Relaxed structures from a DFT study of interstitial O in amorphous Ga-Zn oxide (Ga:Zn = 2:1)

They can include metastable forms and reference structures, such as a clean host or a free molecule. Learned potentials proposed many of the starting structures, and made any amorphous part.

A periodic cell (Ga48O97Zn24), relaxed in r2SCAN:
169
Lattice="12.835 0 0 0 12.835 0 0 0 12.835" pbc="T T T"
O 1.116 0.022 0.001
Ga 4.975 2.191 0.019
Ga 9.151 8.007 0.079
Ga 10.886 3.192 0.246
O 1.401 10.005 0.26
O 9.22 3.733 0.372
O 3.757 8.278 0.419
O 6.702 2.546 0.512
O 8.978 0.312 0.62
O 3.001 5.469 0.642
O 11.564 12.109 0.559
Ga 1.873 1.477 0.741
O 9.363 9.827 0.654
O 5.661 5.946 0.881
O 10.85 7.242 0.858
Ga 3.252 9.974 0.876
O 0.696 7.034 1.001
Ga 0.25 11.19 1.147
O 3.605 1.783 1.165
Ga 7.558 1.166 1.51
Ga 4.106 6.848 1.503
O 8.54 7.021 1.566
O 6.192 12.818 1.588
Zn 1.62 5.552 1.937
O 12.028 9.781 1.921
Zn 10.605 0.386 1.979
O 11.103 2.501 1.97
Ga 6.887 6.596 2.081
Ga 0.075 8.208 2.27
Ga 10.237 10.015 2.288
O 1.053 1.702 2.443
Ga 10.155 6.902 2.622
O 5.557 7.825 2.576
O 3.655 10.585 2.583
O 0.103 4.765 2.718
O 1.058 11.654 2.775
O 8.153 2.176 2.897
Ga 12.635 2.992 2.892
O 4.997 3.857 2.881
Zn 3.763 2.337 3.033
O 9.831 11.658 2.955
Zn 5.047 12.045 2.95
Zn 9.601 3.422 3.092
O 3.157 6.324 3.097
O 1.569 8.682 3.256
Zn 6.78 3.497 3.373
O 9.625 8.653 3.383
O 10.249 5.247 3.54
O 7.282 5.445 3.479
O 11.886 7.266 3.472
Ga 0.549 0.325 3.684
Ga 2.151 10.377 3.67
O 11.567 0.593 3.876
O 4.501 0.806 3.882
Ga 5.703 9.037 3.929
Ga 4.075 4.942 4.01
O 6.214 10.805 3.98
O 2.733 3.634 4.142
Ga 12.145 5.651 4.336
Zn 2.083 7.298 4.492
O 12.533 3.125 4.746
Ga 10.189 12.028 4.734
O 7.097 8.072 4.86
Ga 8.743 8.943 4.978
Ga 6.783 6.207 5.072
O 6.645 2.809 5.218
O 9.628 3.089 5.152
O 4.37 9.057 5.163
O 1.315 0.588 5.299
Ga 5.433 1.386 5.345
Ga 1.341 3.793 5.27
O 1.028 5.65 5.266
O 4.982 5.906 5.32
O 8.709 10.774 5.338
O 2.15 10.647 5.438
Zn 9.633 4.977 5.532
Zn 11.211 1.891 5.582
Ga 6.989 11.364 5.581
O 11.506 11.286 5.749
O 9.519 0.601 5.831
Ga 8.208 2.029 5.857
O 6.855 0.335 5.963
O 11.292 5.769 6.056
Ga 3.954 10.524 6.244
Ga 2.865 0.675 6.29
O 7.956 5.548 6.315
O 2.521 7.53 6.341
O 4.263 12.326 6.284
O 4.067 2.078 6.382
Zn 4.463 7.557 6.393
O 9.579 8.4 6.473
O 12.592 8.534 6.623
Zn 0.149 12.332 6.593
Zn 11.048 9.704 6.742
Zn 1.454 9.335 6.859
O 6.011 10.601 7.021
O 1.615 3.351 7.056
O 2.76 4.306 7.127
O 11.874 1.022 7.292
Ga 2.03 6.038 7.286
Ga 11.992 6.953 7.287
Zn 9.948 12.809 7.614
O 8.095 2.861 7.669
Zn 9.015 7.256 7.831
O 3.093 10.047 7.82
Zn 5.753 12.461 7.838
O 1.95 0.389 7.906
Zn 4.482 3.156 7.931
Ga 7.438 4.626 7.884
O 5.612 7.521 7.911
O 0.501 10.993 8.043
O 5.647 4.636 8.335
O 0.53 6.234 8.339
Zn 6.047 9.306 8.479
O 10.422 10.98 8.466
O 10.83 7.516 8.611
O 7.979 12.532 8.557
O 5.94 1.448 8.721
Zn 1.766 2.172 8.724
Ga 2.323 11.531 8.67
O 3.051 6.348 8.841
O 8.235 5.948 8.913
Ga 7.816 1.563 9.029
Ga 4.874 6.208 8.98
Ga 11.77 1.427 9.089
O 9.965 1.298 9.197
O 4.201 12.206 9.278
Ga 12.067 11.052 9.367
O 3.45 2.482 9.506
O 7.77 9.645 9.544
Ga 8.802 11.151 9.488
O 0.122 2.696 9.662
Ga 4.553 1.093 9.918
Ga 1.457 6.558 10.002
O 12.288 12.726 10.18
Ga 11.312 7.942 10.291
O 5.179 9.366 10.389
O 2.025 11.003 10.426
O 12.253 9.611 10.55
Zn 8.185 6.533 10.721
Zn 3.996 10.929 10.729
O 8.034 1.989 10.837
O 1.673 4.893 10.824
O 4.945 6.44 10.809
O 2.135 8.114 10.752
O 12.592 6.846 11.013
O 9.58 11.782 11.059
Zn 9.629 0.926 11.158
Ga 0.334 3.647 11.202
O 9.814 7.565 11.229
Ga 6.855 9.417 11.194
Ga 1.201 9.594 11.249
Zn 3.996 8.045 11.321
O 7.312 4.887 11.406
O 5.047 0.835 11.646
O 11.329 1.822 11.901
O 4.586 3.763 11.917
Ga 12.326 0.249 12.003
Ga 5.668 5.304 12.021
O 7.419 7.905 12.02
Ga 7.879 3.307 12.091
Ga 2.846 4.301 12.124
O 7.119 10.983 12.122
O 1.569 2.918 12.444
O 12.029 4.503 12.414
O 4.111 11.08 12.604
Ga 8.816 11.421 12.705
Zn 5.673 12.123 12.726
Ga 12.193 6.389 12.759

A periodic cell (Ga48O97Zn24), relaxed in HSE06:
169
Lattice="12.835 0 0 0 12.835 0 0 0 12.835" pbc="T T T"
Ga 4.972 2.191 0.015
Ga 9.151 8.011 0.075
Ga 10.889 3.189 0.237
O 1.399 10.014 0.249
O 9.227 3.73 0.335
O 3.752 8.284 0.429
O 6.703 2.533 0.489
O 2.999 5.48 0.65
O 11.579 12.113 0.558
O 8.969 0.296 0.651
Ga 1.873 1.484 0.741
O 9.366 9.829 0.652
O 5.659 5.962 0.88
O 10.836 7.222 0.855
Ga 3.248 9.982 0.868
O 0.674 7.026 1.004
Ga 0.243 11.18 1.147
O 3.601 1.8 1.161
Ga 7.551 1.168 1.509
Ga 4.107 6.856 1.507
O 8.534 7.039 1.567
O 6.18 12.83 1.589
Zn 1.618 5.569 1.947
O 12.02 9.769 1.906
Zn 10.603 0.37 1.982
O 11.109 2.519 1.966
Ga 6.885 6.605 2.079
Ga 0.066 8.205 2.268
Ga 10.234 10.005 2.287
O 1.049 1.702 2.44
Ga 10.146 6.9 2.617
O 5.561 7.832 2.578
O 3.629 10.6 2.571
O 0.113 4.76 2.741
O 1.034 11.648 2.776
O 8.146 2.196 2.876
Ga 12.636 2.991 2.895
O 4.996 3.863 2.889
Zn 3.765 2.345 3.033
O 9.844 11.64 2.966
Zn 5.044 12.048 2.955
Zn 9.614 3.413 3.096
O 3.164 6.331 3.102
O 1.551 8.678 3.259
Zn 6.779 3.507 3.377
O 9.624 8.649 3.386
O 10.248 5.252 3.543
O 7.282 5.455 3.471
O 11.874 7.267 3.463
Ga 0.544 0.327 3.679
Ga 2.134 10.374 3.657
O 11.565 0.593 3.868
O 4.501 0.815 3.885
Ga 5.712 9.033 3.936
Ga 4.078 4.949 4.01
O 6.204 10.801 3.985
O 2.739 3.647 4.155
Ga 12.137 5.665 4.332
Zn 2.079 7.298 4.498
O 12.551 3.1 4.745
Ga 10.172 12.019 4.742
O 7.106 8.069 4.858
Ga 8.746 8.944 4.979
Ga 6.795 6.206 5.066
O 6.654 2.793 5.211
O 9.631 3.081 5.154
O 4.388 9.054 5.174
O 1.321 0.552 5.289
Ga 5.434 1.386 5.343
Ga 1.334 3.814 5.261
O 1.014 5.659 5.259
O 4.998 5.907 5.311
O 8.691 10.77 5.33
O 2.153 10.618 5.423
Zn 9.642 4.967 5.535
Zn 11.213 1.881 5.578
Ga 6.976 11.36 5.586
O 11.491 11.284 5.75
O 9.51 0.597 5.828
Ga 8.21 2.028 5.86
O 6.841 0.327 5.966
O 11.297 5.771 6.057
Ga 3.941 10.516 6.236
Ga 2.863 0.67 6.284
O 7.958 5.54 6.309
O 2.532 7.515 6.346
O 4.249 12.313 6.27
O 4.074 2.061 6.391
Zn 4.476 7.547 6.391
O 9.575 8.407 6.474
O 12.595 8.527 6.642
Zn 0.139 12.329 6.589
Zn 11.053 9.698 6.742
Zn 1.456 9.333 6.858
O 1.639 3.376 7.042
O 6.009 10.609 7.03
O 2.755 4.309 7.122
O 11.873 1.018 7.294
Ga 2.049 6.04 7.306
Ga 12.005 6.942 7.292
Zn 9.948 12.823 7.622
O 8.083 2.858 7.668
Zn 9.035 7.249 7.835
O 3.085 10.058 7.815
Zn 5.715 12.466 7.819
O 1.952 0.393 7.899
Zn 4.488 3.157 7.933
Ga 7.442 4.628 7.883
O 5.605 7.524 7.925
O 0.497 11.003 8.044
O 5.654 4.642 8.332
O 0.544 6.234 8.344
Zn 6.048 9.31 8.487
O 10.428 10.984 8.481
O 10.844 7.497 8.615
O 8.016 12.548 8.557
O 5.939 1.428 8.727
Zn 1.775 2.181 8.71
Ga 2.316 11.537 8.664
O 8.245 5.939 8.91
O 3.058 6.338 8.857
Ga 7.806 1.56 9.025
Ga 4.881 6.207 8.99
Ga 11.784 1.427 9.088
O 9.987 1.33 9.191
O 4.184 12.212 9.278
Ga 12.072 11.054 9.369
O 3.458 2.478 9.499
Ga 8.809 11.161 9.491
O 7.766 9.669 9.554
O 0.133 2.691 9.668
Ga 4.55 1.089 9.919
Ga 1.462 6.556 10.012
O 12.283 12.725 10.186
Ga 11.316 7.937 10.291
O 5.182 9.367 10.4
O 2.016 10.993 10.413
O 12.258 9.605 10.539
Zn 8.202 6.514 10.727
Zn 3.986 10.924 10.719
O 8.039 1.99 10.823
O 1.675 4.898 10.839
O 4.949 6.436 10.815
O 2.135 8.113 10.758
O 12.595 6.848 11.017
Zn 9.642 0.934 11.129
O 9.564 11.795 11.068
Ga 0.342 3.651 11.2
O 9.825 7.56 11.232
Ga 6.857 9.425 11.198
Ga 1.2 9.591 11.242
Zn 4 8.04 11.33
O 7.303 4.882 11.413
O 5.035 0.838 11.645
O 11.332 1.814 11.908
O 4.576 3.77 11.934
Ga 12.336 0.252 12.005
Ga 5.665 5.303 12.028
O 7.436 7.913 12.006
Ga 7.878 3.3 12.078
Ga 2.841 4.309 12.143
O 7.118 10.977 12.141
O 12.029 4.5 12.405
O 1.566 2.928 12.452
O 4.112 11.074 12.593
Ga 8.81 11.424 12.711
Zn 5.667 12.122 12.73
O 1.12 0.037 12.833
Ga 12.181 6.384 12.754

A periodic cell (Ga48O97Zn24, charge -1, net moment 1 μB), relaxed in r2SCAN:
169
Lattice="12.835 0 0 0 12.835 0 0 0 12.835" pbc="T T T"
Ga 4.943 2.231 0.06
Ga 9.178 8.001 0.086
Ga 10.839 3.145 0.279
O 1.438 9.894 0.285
O 1.268 12.682 0.319
O 4.093 8.596 0.438
O 9.181 3.722 0.49
O 6.692 2.486 0.572
O 11.844 12.354 0.616
O 8.986 0.244 0.696
O 9.389 9.822 0.686
Ga 1.857 1.837 0.813
O 1.995 3.784 0.904
O 10.894 7.196 0.86
Ga 3.276 10.143 0.876
O 5.727 5.944 0.979
O 0.782 6.845 1.052
O 3.633 1.59 1.173
Ga 0.326 11.131 1.195
Ga 4.211 7.041 1.431
Ga 7.562 1.124 1.566
O 8.58 7.052 1.605
O 6.253 12.715 1.648
O 12.057 9.7 1.827
Zn 10.646 0.407 1.999
O 11.08 2.457 2.023
Zn 1.61 5.319 2.052
Ga 6.943 6.593 2.141
Ga 0.151 8.132 2.228
Ga 10.29 9.976 2.313
O 1.01 1.666 2.508
Ga 10.177 6.913 2.635
O 3.614 10.652 2.627
O 12.738 4.724 2.732
O 5.612 7.832 2.656
O 5.027 3.774 2.814
O 3.186 6.251 2.864
O 0.953 11.527 2.923
O 8.167 2.133 2.956
Zn 3.742 2.3 3.014
Ga 12.601 2.949 3.002
O 9.956 11.636 2.966
Zn 5.035 12.046 2.993
Zn 9.581 3.448 3.08
O 1.613 8.612 3.28
Zn 6.792 3.462 3.387
O 9.646 8.661 3.437
O 7.31 5.409 3.516
O 11.892 7.294 3.453
O 10.194 5.282 3.596
Ga 0.559 0.284 3.729
Ga 2.151 10.319 3.737
O 4.509 0.812 3.922
Ga 4.128 4.945 3.866
O 11.582 0.598 3.973
Ga 5.724 9.021 4.02
O 2.762 3.672 4.122
O 6.176 10.799 4.061
Ga 12.115 5.668 4.315
Zn 2.068 7.238 4.535
Ga 10.22 12.033 4.759
O 12.66 3.058 4.865
O 7.127 8.054 4.923
Ga 8.767 8.946 5.035
O 1.008 5.674 5.07
Ga 6.811 6.181 5.102
O 9.662 3.083 5.178
O 4.992 5.883 5.228
O 4.346 9.016 5.215
O 1.354 0.507 5.34
O 6.662 2.807 5.254
Ga 1.424 3.86 5.343
O 8.701 10.783 5.343
Ga 5.432 1.397 5.375
O 2.164 10.559 5.508
Zn 11.238 1.894 5.629
Zn 9.669 4.973 5.572
Ga 6.984 11.366 5.634
O 11.486 11.269 5.825
O 9.497 0.576 5.862
Ga 8.233 2.024 5.88
O 6.834 0.333 6.019
O 11.335 5.777 6.087
O 7.992 5.543 6.348
Ga 3.965 10.504 6.31
Ga 2.874 0.674 6.361
O 4.049 2.123 6.394
O 2.531 7.269 6.436
Zn 4.438 7.463 6.376
O 4.256 12.319 6.356
O 9.584 8.421 6.549
Zn 0.155 12.32 6.625
O 12.635 8.525 6.682
Zn 11.078 9.685 6.825
Zn 1.486 9.298 6.974
O 1.905 3.933 7.113
O 5.992 10.575 7.063
O 11.855 0.983 7.302
Ga 12.051 6.933 7.341
Ga 2.054 5.772 7.43
Zn 9.976 12.753 7.622
O 8.127 2.836 7.703
Ga 7.508 4.611 7.915
Zn 9.054 7.258 7.917
O 5.569 7.506 7.891
O 3.078 10.066 7.895
Zn 5.781 12.438 7.911
O 1.94 0.501 7.971
Zn 4.705 3.004 7.986
O 0.497 11.034 8.109
O 5.701 4.607 8.259
O 0.562 6.237 8.433
Zn 5.986 9.271 8.538
Zn 1.78 2.491 8.575
O 10.426 10.966 8.55
O 7.909 12.492 8.621
O 10.878 7.501 8.654
Ga 2.303 11.601 8.72
O 5.944 1.462 8.759
O 8.253 5.935 8.971
O 3.096 5.974 8.959
Ga 4.934 6.151 8.971
Ga 11.768 1.429 9.088
Ga 7.852 1.542 9.084
O 9.954 1.204 9.2
O 4.172 12.225 9.324
O 3.468 2.519 9.454
O 0.022 2.841 9.477
Ga 8.769 11.113 9.529
Ga 12.078 11.084 9.464
O 7.718 9.616 9.593
Ga 4.505 1.113 9.956
Ga 1.445 6.458 10.106
O 12.334 12.78 10.234
Ga 11.317 7.909 10.357
O 5.119 9.386 10.436
O 1.992 10.999 10.467
O 12.266 9.588 10.588
O 5.325 6.591 10.691
O 2.166 8.071 10.683
Zn 8.03 6.519 10.788
Zn 3.969 10.914 10.774
O 8.082 2.015 10.877
O 1.61 4.775 10.966
O 12.611 6.834 11.1
O 9.504 11.72 11.121
Zn 9.631 0.85 11.196
Ga 0.27 3.522 11.176
O 9.777 7.55 11.225
Ga 6.787 9.395 11.249
Ga 1.224 9.533 11.252
Zn 3.983 7.886 11.403
O 7.222 4.867 11.516
O 5.141 0.924 11.633
O 11.18 1.793 11.908
Ga 12.629 0.526 11.997
O 0.983 2.023 12.001
O 4.504 3.794 12.011
Ga 5.538 5.389 12.078
O 7.425 7.935 12.104
Ga 7.846 3.307 12.168
O 7.017 10.956 12.204
Ga 2.841 4.562 12.33
O 12.004 4.418 12.417
O 3.916 11.405 12.612
O 3.493 6.204 12.665
Ga 12.226 6.263 12.821
Ga 8.716 11.384 12.763
Zn 5.622 12.203 12.751

A periodic cell (Ga48O97Zn24, charge -1, net moment 1 μB), relaxed in HSE06:
169
Lattice="12.835 0 0 0 12.835 0 0 0 12.835" pbc="T T T"
Ga 4.941 2.23 0.051
Ga 9.176 8.006 0.086
Ga 10.838 3.15 0.275
O 1.438 9.91 0.274
O 1.263 12.689 0.322
O 9.185 3.727 0.459
O 4.079 8.588 0.456
O 6.692 2.476 0.55
O 11.875 12.364 0.618
O 8.98 0.234 0.718
O 9.393 9.825 0.686
Ga 1.85 1.876 0.822
O 1.983 3.804 0.894
O 10.879 7.18 0.862
Ga 3.281 10.147 0.869
O 5.728 5.955 0.976
O 0.757 6.846 1.056
O 3.622 1.619 1.166
Ga 0.314 11.115 1.197
Ga 4.211 7.038 1.439
Ga 7.557 1.128 1.562
O 8.572 7.071 1.609
O 6.243 12.729 1.648
O 12.048 9.691 1.822
Zn 10.648 0.403 1.997
O 11.081 2.471 2.019
Zn 1.6 5.331 2.05
Ga 6.941 6.597 2.141
Ga 0.139 8.129 2.235
Ga 10.284 9.971 2.316
O 1.002 1.67 2.504
Ga 10.167 6.912 2.633
O 3.595 10.662 2.618
O 5.614 7.83 2.662
O 5.027 3.783 2.824
O 12.739 4.72 2.751
O 8.16 2.153 2.935
O 3.186 6.251 2.871
O 0.941 11.526 2.917
Zn 3.757 2.304 3.018
Ga 12.597 2.948 3.009
O 9.972 11.627 2.974
Zn 5.036 12.043 2.994
Zn 9.591 3.442 3.087
O 1.595 8.612 3.283
Zn 6.789 3.469 3.396
O 9.645 8.66 3.439
O 7.313 5.416 3.511
O 11.879 7.295 3.451
O 10.193 5.288 3.599
Ga 0.556 0.284 3.723
Ga 2.139 10.318 3.723
O 4.513 0.812 3.925
Ga 4.126 4.948 3.87
O 11.583 0.602 3.967
Ga 5.73 9.014 4.026
O 2.77 3.678 4.138
O 6.171 10.789 4.062
Ga 12.107 5.679 4.314
Zn 2.066 7.236 4.536
Ga 10.208 12.031 4.763
O 12.677 3.042 4.866
O 7.135 8.05 4.921
Ga 8.769 8.947 5.034
O 0.995 5.678 5.063
Ga 6.818 6.181 5.096
O 6.669 2.781 5.249
O 9.666 3.08 5.183
O 5.005 5.882 5.221
O 4.364 9.01 5.227
O 1.36 0.479 5.329
Ga 1.42 3.875 5.338
O 8.688 10.78 5.334
Ga 5.435 1.383 5.379
O 2.17 10.535 5.492
Zn 11.241 1.89 5.626
Zn 9.674 4.97 5.575
Ga 6.974 11.355 5.636
O 11.473 11.276 5.826
O 9.487 0.576 5.86
Ga 8.238 2.028 5.886
O 6.821 0.315 6.029
O 11.336 5.783 6.09
O 7.988 5.533 6.342
Ga 3.958 10.494 6.306
O 4.247 12.304 6.341
Ga 2.875 0.664 6.351
O 4.057 2.103 6.401
O 2.538 7.248 6.432
Zn 4.442 7.451 6.378
O 9.579 8.43 6.55
Zn 0.144 12.326 6.626
O 12.63 8.523 6.699
Zn 11.077 9.687 6.824
Zn 1.476 9.312 6.968
O 1.904 3.942 7.105
O 5.991 10.575 7.07
O 11.851 0.988 7.305
Ga 12.054 6.93 7.346
Ga 2.057 5.771 7.438
Zn 9.966 12.768 7.632
O 8.115 2.838 7.703
Ga 7.505 4.617 7.913
Zn 9.067 7.263 7.925
O 5.559 7.499 7.904
O 3.068 10.076 7.887
Zn 5.766 12.441 7.895
O 1.944 0.5 7.959
Zn 4.714 2.994 7.993
O 0.493 11.045 8.111
O 5.703 4.609 8.261
O 0.567 6.239 8.435
Zn 5.987 9.265 8.544
Zn 1.788 2.493 8.566
O 10.431 10.977 8.563
O 7.937 12.506 8.622
O 10.885 7.494 8.661
Ga 2.301 11.605 8.715
O 5.942 1.45 8.763
O 8.259 5.931 8.965
O 3.094 5.974 8.962
Ga 4.931 6.146 8.98
Ga 11.775 1.435 9.087
Ga 7.843 1.545 9.079
O 9.966 1.232 9.197
O 4.165 12.227 9.318
O 3.471 2.509 9.453
O 0.032 2.836 9.488
Ga 8.775 11.123 9.534
Ga 12.082 11.09 9.466
O 7.722 9.634 9.597
Ga 4.503 1.105 9.955
Ga 1.446 6.46 10.108
O 12.331 12.785 10.237
Ga 11.323 7.91 10.359
O 5.13 9.378 10.44
O 1.989 10.995 10.455
O 12.271 9.589 10.58
O 5.301 6.573 10.702
O 2.161 8.069 10.691
Zn 8.059 6.5 10.794
Zn 3.968 10.906 10.76
O 8.077 2.019 10.864
O 1.612 4.779 10.971
O 12.611 6.836 11.102
O 9.498 11.733 11.126
Zn 9.631 0.861 11.174
Ga 0.276 3.528 11.18
O 9.793 7.548 11.235
Ga 6.794 9.4 11.248
Ga 1.226 9.536 11.246
Zn 3.981 7.882 11.42
O 7.221 4.865 11.518
O 5.126 0.922 11.632
O 11.17 1.793 11.915
Ga 12.614 0.538 11.995
O 0.965 2.029 12.02
O 4.503 3.802 12.022
Ga 5.544 5.386 12.084
O 7.441 7.938 12.086
Ga 7.846 3.304 12.157
O 7.03 10.952 12.208
Ga 2.845 4.572 12.329
O 12.001 4.421 12.41
O 3.939 11.379 12.599
O 3.483 6.205 12.688
Ga 12.214 6.265 12.816
Ga 8.72 11.388 12.765
Zn 5.627 12.198 12.751

A periodic cell (Ga48O97Zn24, charge -2), relaxed in r2SCAN:
169
Lattice="12.835 0 0 0 12.835 0 0 0 12.835" pbc="T T T"
Ga 4.944 2.204 0.065
Ga 9.182 8.002 0.086
Ga 10.847 3.141 0.287
O 1.428 9.93 0.28
O 1.243 12.737 0.348
O 9.187 3.721 0.502
O 4.029 8.563 0.453
O 11.629 12.19 0.515
O 6.689 2.491 0.582
O 8.957 0.267 0.667
O 9.401 9.812 0.69
Ga 1.849 1.677 0.778
O 1.995 3.73 0.924
O 10.892 7.19 0.855
Ga 3.259 10.155 0.861
O 5.728 5.941 0.988
O 0.789 6.841 1.048
Ga 0.304 11.246 1.146
O 3.644 1.571 1.176
Ga 4.197 7.02 1.434
Ga 7.558 1.127 1.572
O 8.581 7.062 1.612
O 6.247 12.723 1.665
O 12.09 9.713 1.829
Zn 10.656 0.362 1.925
O 11.101 2.44 2.025
Zn 1.613 5.292 2.027
Ga 6.942 6.604 2.142
Ga 0.166 8.149 2.215
Ga 10.333 9.994 2.3
O 1.066 1.677 2.562
Ga 10.186 6.927 2.636
O 3.589 10.672 2.616
O 12.74 4.721 2.732
O 5.606 7.838 2.654
O 5.015 3.767 2.828
O 3.178 6.237 2.867
O 0.912 11.533 2.933
O 8.164 2.142 2.96
Zn 3.685 2.311 2.994
Ga 12.63 2.942 2.995
O 9.94 11.64 2.965
Zn 5 12.066 2.984
Zn 9.601 3.434 3.079
O 1.624 8.607 3.281
Zn 6.787 3.469 3.378
O 11.908 7.292 3.44
O 9.668 8.677 3.434
O 7.307 5.415 3.516
O 10.196 5.287 3.593
Ga 0.561 0.291 3.745
Ga 2.12 10.332 3.716
O 4.482 0.831 3.923
Ga 4.125 4.942 3.879
O 11.581 0.6 3.992
Ga 5.723 9.03 4.014
O 6.154 10.812 4.056
O 2.763 3.679 4.156
Ga 12.115 5.667 4.308
Zn 2.062 7.235 4.537
Ga 10.229 12.054 4.745
O 12.652 3.073 4.868
O 7.135 8.063 4.91
Ga 8.776 8.961 5.024
O 0.999 5.679 5.082
Ga 6.813 6.192 5.1
O 9.662 3.09 5.179
O 4.996 5.89 5.231
O 4.354 9.014 5.22
O 6.661 2.82 5.254
O 8.694 10.794 5.339
O 1.348 0.51 5.365
Ga 5.425 1.415 5.361
Ga 1.413 3.866 5.361
O 2.161 10.555 5.493
Zn 11.241 1.897 5.632
Zn 9.667 4.981 5.564
Ga 6.977 11.374 5.624
O 11.474 11.279 5.832
O 9.491 0.585 5.864
Ga 8.23 2.03 5.877
O 6.823 0.343 6.007
O 11.33 5.788 6.085
O 7.992 5.553 6.349
Ga 3.956 10.507 6.298
Ga 2.874 0.682 6.374
O 4.054 2.126 6.406
O 2.534 7.265 6.437
Zn 4.437 7.465 6.38
O 4.25 12.32 6.354
O 9.574 8.43 6.55
Zn 0.146 12.325 6.634
O 12.627 8.534 6.682
Zn 11.067 9.696 6.838
Zn 1.471 9.318 6.97
O 1.9 3.938 7.13
O 5.995 10.58 7.058
O 11.851 0.987 7.316
Ga 12.051 6.938 7.34
Ga 2.055 5.777 7.44
Zn 9.992 12.76 7.618
O 8.13 2.844 7.702
Ga 7.51 4.617 7.915
Zn 9.049 7.274 7.928
O 5.576 7.503 7.888
O 3.072 10.07 7.884
Zn 5.785 12.447 7.904
O 1.947 0.507 7.987
Zn 4.714 3.001 7.998
O 0.494 11.04 8.114
O 5.703 4.612 8.26
O 0.565 6.253 8.439
Zn 5.997 9.274 8.529
O 10.434 10.966 8.539
Zn 1.776 2.493 8.605
O 7.907 12.496 8.614
O 10.876 7.502 8.654
Ga 2.305 11.603 8.722
O 5.956 1.469 8.766
O 8.246 5.943 8.977
O 3.1 5.977 8.966
Ga 4.938 6.156 8.976
Ga 11.777 1.419 9.116
Ga 7.869 1.546 9.088
O 9.952 1.208 9.201
O 4.187 12.225 9.313
O 3.477 2.512 9.459
O 0.006 2.862 9.461
Ga 8.774 11.12 9.515
Ga 12.077 11.098 9.479
O 7.74 9.609 9.575
Ga 4.518 1.107 9.964
Ga 1.447 6.456 10.124
O 12.335 12.782 10.253
Ga 11.316 7.914 10.359
O 5.147 9.372 10.421
O 2.016 10.984 10.457
O 12.276 9.585 10.577
O 5.332 6.587 10.697
O 2.17 8.067 10.701
Zn 8 6.517 10.799
Zn 3.99 10.907 10.758
O 8.097 2.033 10.879
O 1.603 4.772 10.975
O 12.607 6.836 11.101
O 9.536 11.728 11.086
Zn 9.646 0.859 11.211
Ga 0.265 3.504 11.182
O 9.771 7.555 11.22
Ga 6.812 9.406 11.24
Ga 1.231 9.541 11.265
Zn 3.993 7.889 11.411
O 7.203 4.867 11.537
O 5.17 0.905 11.632
O 11.195 1.794 11.921
O 0.991 2.023 11.964
O 4.499 3.759 12.003
Ga 12.623 0.47 12.079
Ga 5.5 5.374 12.089
O 7.426 7.941 12.109
Ga 7.845 3.311 12.182
O 7.092 10.964 12.178
Ga 2.824 4.502 12.345
O 11.997 4.423 12.417
O 4.035 11.32 12.596
O 3.517 6.146 12.658
Ga 8.8 11.387 12.746
Ga 12.23 6.26 12.822
Zn 5.689 12.185 12.751
